Relaxed surfaces of Y4Rh3 (I-43d)

Miller indices refer to the conventional cell with roughly a = 8.5 Å. A slab's termination, or an adsorbate's site, needn't be the most stable one. Unless it was free, the lattice is the bulk crystal's, which may come from another functional.

A (211) slab (18 Rh and 24 Y atoms), relaxed in RPBE with the first 18 atoms held:
42
Lattice="7.5257 0 0 0 12.2894 0 0 0 25.4727" pbc="T T F"
Y 3.456 0 10.727
Y 7.218 6.145 10.727
Y 4.71 8.464 11.198
Y 0.947 9.97 11.198
Y 2.176 3.072 11.632
Y 5.939 3.072 11.632
Rh 0.627 0.768 12.076
Rh 4.39 5.377 12.076
Y 2.201 6.897 12.971
Rh 6.899 8.449 12.963
Rh 3.136 9.985 12.963
Y 5.964 11.537 12.971
Rh 4.39 1.536 13.406
Rh 0.627 4.609 13.406
Y 2.201 0 14.275
Y 5.964 6.145 14.275
Y 7.218 2.32 14.745
Y 3.456 3.825 14.745
Y 2.391 1.757 7.906
Y 6.154 4.388 7.906
Y 7.41 8.765 8.177
Y 3.648 9.669 8.177
Rh 5.292 7.062 8.741
Rh 1.529 11.373 8.741
Y 6.87 0.748 9.363
Rh 4.328 2.64 9.423
Rh 0.565 3.505 9.423
Y 3.107 5.397 9.363
Rh 2.053 7.907 9.774
Rh 5.816 10.527 9.774
Y 0.947 9.154 15.397
Y 4.71 9.28 15.397
Rh 3.041 6.821 15.613
Rh 6.804 11.613 15.613
Y 4.561 0.911 16.542
Rh 1.982 2.361 16.508
Rh 5.745 3.784 16.508
Y 0.799 5.233 16.542
Rh 6.591 7.438 16.681
Rh 2.828 10.997 16.681
Y 0.826 0.24 17.575
Y 4.589 5.904 17.575

A (211) slab (18 Rh and 24 Y atoms), relaxed in RPBE with the first 28 atoms held:
42
Lattice="7.5257 0 0 0 12.2894 0 0 0 25.4727" pbc="T T F"
Y 2.391 1.757 6.656
Y 6.154 4.388 6.656
Y 7.41 8.765 6.927
Y 3.648 9.669 6.927
Rh 5.292 7.062 7.491
Rh 1.529 11.373 7.491
Y 6.87 0.748 8.113
Y 3.107 5.397 8.113
Rh 4.328 2.64 8.173
Rh 0.565 3.505 8.173
Rh 2.053 7.907 8.524
Rh 5.816 10.527 8.524
Y 3.456 0 9.477
Y 7.218 6.145 9.477
Y 4.71 8.464 9.948
Y 0.947 9.97 9.948
Y 2.176 3.072 10.382
Y 5.939 3.072 10.382
Rh 0.627 0.768 10.826
Rh 4.39 5.377 10.826
Y 2.201 6.897 11.721
Rh 6.899 8.449 11.713
Rh 3.136 9.985 11.713
Y 5.964 11.537 11.721
Rh 4.39 1.536 12.156
Rh 0.627 4.609 12.156
Y 2.201 0 13.025
Y 5.964 6.145 13.025
Y 7.272 2.223 13.394
Y 3.509 3.921 13.394
Y 0.949 9.137 14.168
Y 4.711 9.297 14.168
Rh 3.087 6.832 14.367
Rh 6.849 11.602 14.367
Rh 2.046 2.368 15.133
Rh 5.809 3.776 15.133
Y 4.592 0.937 15.241
Y 0.829 5.208 15.241
Rh 6.571 7.404 15.43
Rh 2.808 11.03 15.43
Y 0.851 0.337 16.316
Y 4.614 5.808 16.316

A (211) slab with N added as an adsorbate (1 N, 18 Rh and 24 Y atoms), relaxed in RPBE with the first 28 atoms held:
43
Lattice="7.5257 0 0 0 12.2894 0 0 0 25.4727" pbc="T T F"
Y 0.826 0.24 6.648
Y 4.589 5.904 6.648
Rh 6.591 7.438 7.542
Rh 2.828 10.997 7.542
Y 4.561 0.911 7.681
Rh 1.982 2.361 7.715
Rh 5.745 3.784 7.715
Y 0.799 5.233 7.681
Rh 3.041 6.821 8.61
Rh 6.804 11.613 8.61
Y 0.947 9.154 8.826
Y 4.71 9.28 8.826
Y 7.218 2.32 9.477
Y 3.456 3.825 9.477
Y 2.201 0 9.948
Y 5.964 6.145 9.948
Rh 4.39 1.536 10.817
Rh 0.627 4.609 10.817
Y 2.201 6.897 11.251
Rh 6.899 8.449 11.26
Rh 3.136 9.985 11.26
Y 5.964 11.537 11.251
Rh 0.627 0.768 12.147
Rh 4.39 5.377 12.147
Y 2.176 3.072 12.591
Y 5.939 3.072 12.591
Y 4.71 8.464 13.025
Y 0.947 9.97 13.025
Y 7.253 6.193 13.601
Y 3.475 12.209 13.592
Rh 2.089 7.942 14.467
Rh 5.869 10.449 14.495
Rh 4.527 2.43 14.718
Rh 0.373 3.493 14.743
Y 6.924 0.689 14.827
Y 3.167 5.391 14.978
Rh 5.343 7.211 15.496
Rh 1.554 11.21 15.521
Y 7.509 8.794 16.124
Y 3.715 9.619 16.112
Y 2.387 2.215 16.331
N 3.939 3.771 16.41
Y 5.986 4.46 16.542

A (211) slab with N added as an adsorbate (1 N, 18 Rh and 24 Y atoms), relaxed in RPBE with the first 28 atoms held:
43
Lattice="7.5257 0 0 0 12.2894 0 0 0 25.4727" pbc="T T F"
Y 2.391 1.757 6.656
Y 6.154 4.388 6.656
Y 7.41 8.765 6.927
Y 3.648 9.669 6.927
Rh 5.292 7.062 7.491
Rh 1.529 11.373 7.491
Y 6.87 0.748 8.113
Y 3.107 5.397 8.113
Rh 4.328 2.64 8.173
Rh 0.565 3.505 8.173
Rh 2.053 7.907 8.524
Rh 5.816 10.527 8.524
Y 3.456 0 9.477
Y 7.218 6.145 9.477
Y 4.71 8.464 9.948
Y 0.947 9.97 9.948
Y 2.176 3.072 10.382
Y 5.939 3.072 10.382
Rh 0.627 0.768 10.826
Rh 4.39 5.377 10.826
Y 2.201 6.897 11.721
Rh 6.899 8.449 11.713
Rh 3.136 9.985 11.713
Y 5.964 11.537 11.721
Rh 4.39 1.536 12.156
Rh 0.627 4.609 12.156
Y 2.201 0 13.025
Y 5.964 6.145 13.025
Y 7.255 2.307 13.441
Y 3.431 3.779 13.527
Y 0.792 9.096 14.189
Y 4.57 9.343 14.198
Rh 7.034 11.681 14.344
Rh 3.344 6.654 14.381
Y 4.575 0.935 15.297
Y 0.833 5.378 15.292
Rh 6.319 7.32 15.423
Rh 2.552 11.067 15.419
N 4.282 3.163 15.628
Rh 2.002 2.882 15.72
Rh 6.57 3.003 15.868
Y 0.728 0.65 16.418
Y 4.617 5.157 16.392

A (211) slab (18 Rh and 24 Y atoms), relaxed in RPBE with the first 28 atoms held:
42
Lattice="7.5257 0 0 0 12.2894 0 0 0 25.4727" pbc="T T F"
Y 0.826 0.24 6.648
Y 4.589 5.904 6.648
Rh 6.591 7.438 7.542
Rh 2.828 10.997 7.542
Y 4.561 0.911 7.681
Rh 1.982 2.361 7.715
Rh 5.745 3.784 7.715
Y 0.799 5.233 7.681
Rh 3.041 6.821 8.61
Rh 6.804 11.613 8.61
Y 0.947 9.154 8.826
Y 4.71 9.28 8.826
Y 7.218 2.32 9.477
Y 3.456 3.825 9.477
Y 2.201 0 9.948
Y 5.964 6.145 9.948
Rh 4.39 1.536 10.817
Rh 0.627 4.609 10.817
Y 2.201 6.897 11.251
Rh 6.899 8.449 11.26
Rh 3.136 9.985 11.26
Y 5.964 11.537 11.251
Rh 0.627 0.768 12.147
Rh 4.39 5.377 12.147
Y 2.176 3.072 12.591
Y 5.939 3.072 12.591
Y 4.71 8.464 13.025
Y 0.947 9.97 13.025
Y 7.246 6.217 13.545
Y 3.486 12.213 13.542
Rh 2.066 7.927 14.477
Rh 5.831 10.503 14.485
Y 6.886 0.737 14.85
Rh 4.342 2.619 14.802
Rh 0.574 3.511 14.797
Y 3.131 5.4 14.849
Rh 5.309 7.082 15.498
Rh 1.545 11.336 15.495
Y 7.44 8.784 16.089
Y 3.674 9.643 16.089
Y 2.388 1.757 16.305
Y 6.156 4.371 16.314
